Relaxed surfaces of LaIr2Al2 (P4/nmm)

Miller indices refer to the conventional cell with roughly a = 4.3 Å, c = 10.2 Å. A slab's termination, or an adsorbate's site, needn't be the most stable one. Unless it was free, the lattice is the bulk crystal's, which may come from another functional.

A (001) slab (16 Al, 16 Ir and 8 La atoms), relaxed in r2SCAN with the first 22 atoms held:
40
Lattice="4.2958 0 0 0 8.5917 0 0 0 36.1102" pbc="T T F"
La 3.222 1.074 12.723
La 3.222 5.37 12.723
Ir 1.074 3.222 14.037
Ir 1.074 7.518 14.037
Al 1.074 1.074 15.389
Al 3.222 3.222 15.389
Al 1.074 5.37 15.389
Al 3.222 7.518 15.389
Ir 3.222 1.074 16.741
Ir 3.222 5.37 16.741
La 1.074 3.222 18.055
La 1.074 7.518 18.055
Al 3.222 1.074 19.29
Al 3.222 5.37 19.29
Ir 1.074 1.074 20.506
Ir 3.222 3.222 20.506
Ir 1.074 5.37 20.506
Ir 3.222 7.518 20.506
Al 1.074 3.222 21.723
Al 1.074 7.518 21.723
La 3.222 1.074 22.958
La 3.222 5.37 22.958
La 1.074 3.222 8.123
Al 3.222 0.925 9.053
Al 3.222 5.519 9.053
Ir 3.222 3.222 10.133
Ir 1.074 1.086 10.232
Ir 1.074 5.357 10.232
Ir 3.222 7.518 10.357
Al 1.074 3.222 11.475
Al 1.074 7.518 11.492
Ir 1.074 7.518 24.21
Ir 1.074 3.222 24.331
Al 3.222 7.518 25.505
Al 1.074 1.085 25.622
Al 1.074 5.358 25.622
Al 3.222 3.222 25.748
Ir 3.222 0.895 26.916
Ir 3.222 5.549 26.916
La 1.074 7.518 27.977

A (112) slab (16 Al, 16 Ir and 8 La atoms), relaxed in r2SCAN:
40
Lattice="6.0752 0 0 0 11.9024 0 0 0 24.847" pbc="T T F"
Al 0 10.419 7.828
Ir 0 4.832 8.229
La 3.038 5.977 8.519
La 3.038 11.63 8.502
Al 1.397 2.834 8.552
Al 4.678 2.834 8.552
Ir 1.72 8.876 8.642
Ir 4.355 8.876 8.642
Ir 0 0.819 8.934
Al 0 7.186 9.166
Ir 3.038 3.255 10.359
Al 3.038 9.221 10.68
Al 1.448 1.336 10.994
Al 4.627 1.336 10.994
La 0 4.481 11.024
Ir 1.538 7.272 11.144
Ir 4.537 7.272 11.144
La 0 10.209 11.108
Al 3.038 5.393 11.771
Ir 3.038 11.443 11.785
Ir 0 1.509 13.062
Al 0 7.559 13.076
La 3.038 2.743 13.739
Ir 1.499 5.679 13.703
Ir 4.576 5.679 13.703
La 3.038 8.47 13.823
Al 1.589 11.615 13.853
Al 4.486 11.615 13.853
Al 0 3.73 14.167
Ir 0 9.696 14.488
Al 3.038 5.765 15.681
Ir 3.038 0.23 15.913
Ir 1.317 4.075 16.205
Ir 4.758 4.075 16.205
La 0 1.321 16.345
La 0 6.974 16.328
Al 1.641 10.118 16.295
Al 4.435 10.118 16.295
Ir 3.038 8.119 16.617
Al 3.038 2.533 17.019

A (103) slab (16 Al, 16 Ir and 8 La atoms), relaxed in r2SCAN:
40
Lattice="4.2958 0 0 0 16.4574 0 0 0 24.9908" pbc="T T F"
Ir 1.074 10.607 7.979
Al 3.222 2.106 8.111
Al 1.074 8.182 8.065
Ir 3.222 16.122 8.345
La 1.074 13.833 8.483
La 3.222 5.437 8.611
Al 3.222 11.388 8.689
Ir 1.074 3.057 8.959
Ir 3.222 8.824 8.994
Al 1.074 0.559 9.3
Ir 1.074 7.065 10.286
Al 3.222 15.438 10.654
Ir 3.222 12.938 10.754
Al 1.074 4.651 10.865
La 1.074 10.413 10.869
Al 3.222 7.924 11.254
La 3.222 2.247 11.421
Ir 3.222 5.476 11.747
Ir 1.074 16.287 11.734
Al 1.074 13.759 11.864
Al 3.222 12.065 13.127
Ir 1.074 3.891 13.244
Ir 3.222 9.537 13.257
La 1.074 7.119 13.57
Al 1.074 1.442 13.737
Al 3.222 4.715 14.126
La 3.222 15.411 14.122
Ir 1.074 12.886 14.236
Al 1.074 10.386 14.337
Ir 3.222 2.302 14.705
Al 3.222 8.808 15.691
Ir 1.074 0.543 15.996
Ir 3.222 6.31 16.032
Al 1.074 14.436 16.302
La 1.074 3.929 16.38
La 3.222 11.991 16.508
Ir 1.074 9.702 16.646
Al 3.222 1.185 16.926
Al 1.074 7.261 16.879
Ir 3.222 15.217 17.011

A (101) slab (12 Al, 12 Ir and 6 La atoms), relaxed in r2SCAN:
30
Lattice="4.2958 0 0 0 11.1001 0 0 0 27.4401" pbc="T T F"
La 3.222 6.104 8.05
Ir 1.074 8.061 8.888
Al 3.222 2.65 8.961
Al 3.222 9.337 8.966
Ir 1.074 3.902 9.323
Ir 3.222 0.488 10.242
Al 1.074 6.154 10.376
Al 1.074 1.761 10.677
Ir 3.222 7.335 10.782
La 1.074 9.627 11.528
La 3.222 4.209 11.811
Al 3.222 0.945 12.704
Ir 1.074 6.543 12.782
Ir 1.074 2.201 13.221
Al 3.222 7.702 13.222
Al 1.074 4.523 14.218
Ir 3.222 10.024 14.219
Al 1.074 0.18 14.736
Ir 3.222 5.682 14.658
La 1.074 8.016 15.629
La 3.222 2.598 15.912
Ir 1.074 4.89 16.658
Al 3.222 10.464 16.763
Al 3.222 6.071 17.064
Ir 1.074 0.637 17.198
Ir 3.222 8.323 18.117
Al 1.074 2.888 18.474
Al 1.074 9.575 18.479
Ir 3.222 4.164 18.552
La 1.074 6.121 19.39

A (100) slab (12 Al, 12 Ir and 6 La atoms), relaxed in r2SCAN:
30
Lattice="4.2958 0 0 0 10.2351 0 0 0 26.3796" pbc="T T F"
Al 1.074 1.126 7.614
Al 3.222 4.865 7.924
La 1.074 7.977 7.898
Ir 1.074 3.626 7.99
Ir 3.222 10.186 7.971
Ir 3.222 6.458 9.835
La 3.222 2.362 9.875
Al 1.074 5.059 9.989
Al 3.222 8.963 10.043
Ir 1.074 10.194 10.008
Al 3.222 5.109 12.008
Ir 3.222 0.005 12.135
Al 1.074 1.257 12.132
La 1.074 7.716 12.119
Ir 1.074 3.788 12.199
Ir 3.222 6.447 14.181
Al 3.222 8.978 14.247
Ir 1.074 10.23 14.244
La 3.222 2.52 14.26
Al 1.074 5.126 14.372
Al 1.074 1.272 16.337
Ir 3.222 0.042 16.372
Al 3.222 5.176 16.39
Ir 1.074 3.777 16.545
La 1.074 7.873 16.504
Ir 1.074 0.049 18.409
Ir 3.222 6.609 18.389
La 3.222 2.258 18.482
Al 1.074 5.37 18.455
Al 3.222 9.109 18.766

A (212) slab (24 Al, 24 Ir and 12 La atoms), relaxed in r2SCAN:
60
Lattice="9.6058 0 0 1.9212 10.9326 0 0 0 26.3806" pbc="T T F"
Ir 1.376 5.25 8.219
Al 9.106 6.822 8.462
La 7.298 9.847 8.525
Al 8.186 0.388 8.604
Ir 3.578 1.607 8.554
Al 1.357 2.756 8.605
La 4.214 4.348 9.063
Al 2.285 7.275 9.176
Ir 6.217 1.661 9.275
Ir 10.033 8.922 9.41
Ir 7.131 6.115 9.789
La 3.411 10.618 9.88
Ir 9.118 2.097 10.06
Al 5.228 7.615 10.136
Al 7.214 3.659 10.387
Al 4.352 0.934 10.719
La 10.136 5.041 10.901
Ir 2.42 2.496 10.993
Al 8.287 7.978 11.021
Ir 3.319 6.698 11.353
Ir 6.244 9.493 11.443
Al 11.02 8.327 11.717
La 7.269 0.207 11.786
Ir 5.296 2.908 11.838
Al 0.471 1.729 12.291
Al 3.382 4.362 12.32
Ir 8.128 3.224 12.706
La 6.318 5.847 12.693
Al 4.191 8.669 12.689
Ir 2.297 10.258 13.098
Ir 9.23 7.427 13.283
La 3.287 0.905 13.687
Ir 1.478 3.528 13.675
Al 7.336 9.015 13.691
Al 6.224 2.39 14.061
Al 9.134 5.023 14.089
Ir 4.31 3.844 14.542
La 2.337 6.546 14.594
Al 10.113 9.357 14.664
Ir 5.283 8.192 14.937
Ir 6.287 0.054 15.028
Ir 7.186 4.256 15.388
Al 3.24 9.706 15.36
La 9.076 1.711 15.48
Al 5.254 5.818 15.662
Al 2.392 3.093 15.994
Al 6.299 10.07 16.244
Ir 10.093 4.655 16.32
La 8.116 7.067 16.501
Ir 2.475 0.637 16.591
Ir 11.1 8.762 16.971
Ir 3.389 5.091 17.105
Al 9.242 10.409 17.205
La 5.392 2.404 17.318
Al 8.249 3.996 17.776
Ir 6.028 5.145 17.827
Al 1.419 6.364 17.777
La 4.229 7.838 17.856
Al 2.421 10.863 17.919
Ir 8.23 1.502 18.161

A (223) slab (32 Al, 32 Ir and 16 La atoms), relaxed in r2SCAN with the first 32 atoms held:
80
Lattice="6.0752 0 0 3.0376 22.407 0 0 0 27.0281" pbc="T T F"
Al 1.519 2.204 11.433
Al 4.556 2.204 11.433
Al 3.038 6.386 11.632
La 3.038 21.558 11.736
Ir 6.075 14.643 11.983
Ir 4.556 18.701 12.127
Ir 7.594 18.701 12.127
Ir 3.038 0.352 12.27
La 3.038 15.844 12.517
Al 6.075 8.608 12.621
Al 4.556 12.79 12.82
Al 7.594 12.79 12.82
Al 6.075 16.972 13.019
La 3.038 9.737 13.123
Ir 6.075 2.822 13.37
Ir 1.519 6.88 13.514
Ir 4.556 6.88 13.514
Ir 6.075 10.937 13.658
La 3.038 4.022 13.905
Al 3.038 19.194 14.009
Al 1.519 0.969 14.208
Al 4.556 0.969 14.208
Al 6.075 5.151 14.407
La 6.075 20.323 14.511
Ir 3.038 13.408 14.758
Ir 4.556 17.465 14.902
Ir 7.594 17.465 14.902
Ir 3.038 21.523 15.046
La 6.075 14.608 15.292
Al 3.038 7.373 15.396
Al 4.556 11.555 15.595
Al 7.594 11.555 15.595
Ir 6.076 5.324 8.214
La 3.036 6.302 8.479
Al 3.038 21.464 8.45
Al 1.375 3.343 8.824
Al 4.7 3.344 8.824
Al 6.075 7.684 8.894
La 3.038 0.299 9.081
Ir 4.722 19.969 9.394
Ir 7.429 19.969 9.394
Ir 6.075 1.399 9.472
Ir 3.038 15.898 9.668
La 6.075 17.119 9.697
Al 3.037 9.858 9.782
Al 4.475 13.996 10.205
Al 7.676 13.996 10.206
Al 3.038 18.347 10.179
La 6.075 10.928 10.438
Ir 3.038 4.053 10.528
Ir 1.542 8.165 10.707
Ir 4.532 8.165 10.708
Ir 3.038 12.103 10.858
La 6.075 5.271 11.103
Al 6.075 20.474 11.346
Al 3.038 15.694 15.693
La 6.075 8.49 15.941
Ir 3.037 1.614 16.077
Ir 1.532 5.644 16.257
Ir 4.543 5.644 16.257
Ir 3.038 9.705 16.441
Al 6.075 17.813 16.847
Al 4.636 22.157 16.82
Al 7.514 22.157 16.82
La 6.075 2.905 17.055
Al 3.038 3.832 17.151
La 3.038 19.036 17.332
Ir 6.075 20.259 17.365
Ir 6.075 12.318 17.557
Ir 4.399 16.187 17.639
Ir 7.752 16.187 17.639
La 3.038 13.468 17.968
Al 6.075 6.206 18.169
Al 1.451 10.414 18.199
Al 4.625 10.414 18.199
Al 6.075 14.661 18.555
La 3.038 7.162 18.729
Ir 6.076 8.572 18.809
Ir 1.598 4.589 18.913
Ir 4.478 4.588 18.913

A (213) slab (28 Al, 28 Ir and 14 La atoms), relaxed in r2SCAN:
70
Lattice="9.6058 0 0 -1.9212 11.7463 0 0 0 27.2526" pbc="T T F"
Al 0.532 3.031 7.903
La 6.36 6.766 8.026
Ir 8.23 4.466 8.428
Ir -0.719 8.731 8.404
Al 7.094 10.413 8.397
Ir 0.457 0.833 9.149
Ir 1.68 4.93 9.085
Al 0.261 10.857 9.105
Al -0.344 6.422 9.273
La 3.265 2.37 9.516
Al 6.152 3.875 9.522
La 2.399 8.098 9.477
Ir 4.216 5.401 9.812
Ir 5.204 9.607 9.776
Al 3.462 11.337 9.982
Al 8.117 0.087 10.64
Ir 7.198 5.89 10.737
Ir 6.173 1.744 10.897
La -0.5 3.295 10.944
Al 5.234 7.365 10.948
La 8.133 8.915 11.108
Ir 1.459 10.623 11.26
Al 2.373 4.804 11.404
Al 1.361 0.489 11.485
Ir 0.494 6.402 11.587
Al 4.314 0.963 12.383
Ir 3.321 6.86 12.396
Ir 2.382 2.573 12.547
Al 1.441 8.454 12.587
La 5.28 4.211 12.718
La 4.38 9.917 12.796
Al 8.168 5.761 13.001
Ir 7.168 11.527 13.006
Al 7.225 1.46 13.205
Ir 6.231 7.288 13.22
Al 0.46 1.876 14.048
Ir -0.467 7.795 14.033
Ir 8.201 3.555 14.246
Al 7.201 9.321 14.251
La 1.383 5.165 14.456
La 0.483 10.871 14.535
Ir 5.303 0.763 14.706
Al 4.322 6.628 14.666
Al 3.371 2.373 14.869
Ir 2.442 8.222 14.857
Ir 5.269 8.681 15.666
Al 6.324 2.847 15.768
Al 3.391 10.279 15.848
Ir 4.305 4.459 15.992
La 7.237 6.168 16.145
La 8.185 0.041 16.308
Al 0.53 7.717 16.305
Ir 1.511 1.592 16.355
Ir -1.435 9.193 16.516
Al -0.433 3.249 16.613
Al 2.301 3.745 17.271
Ir 1.547 9.681 17.44
Ir 0.56 5.475 17.476
La 4.419 0.966 17.736
Al -0.389 11.207 17.73
La 3.364 6.984 17.775
Al 6.108 8.661 17.98
Ir 7.227 2.504 18.104
Al 5.502 4.226 18.148
Ir 4.083 10.152 18.168
Ir 6.483 6.352 18.849
Ir 7.14 10.617 18.825
Al 8.275 4.669 18.856
La -0.596 8.317 19.227
Al 7.153 0.305 19.349
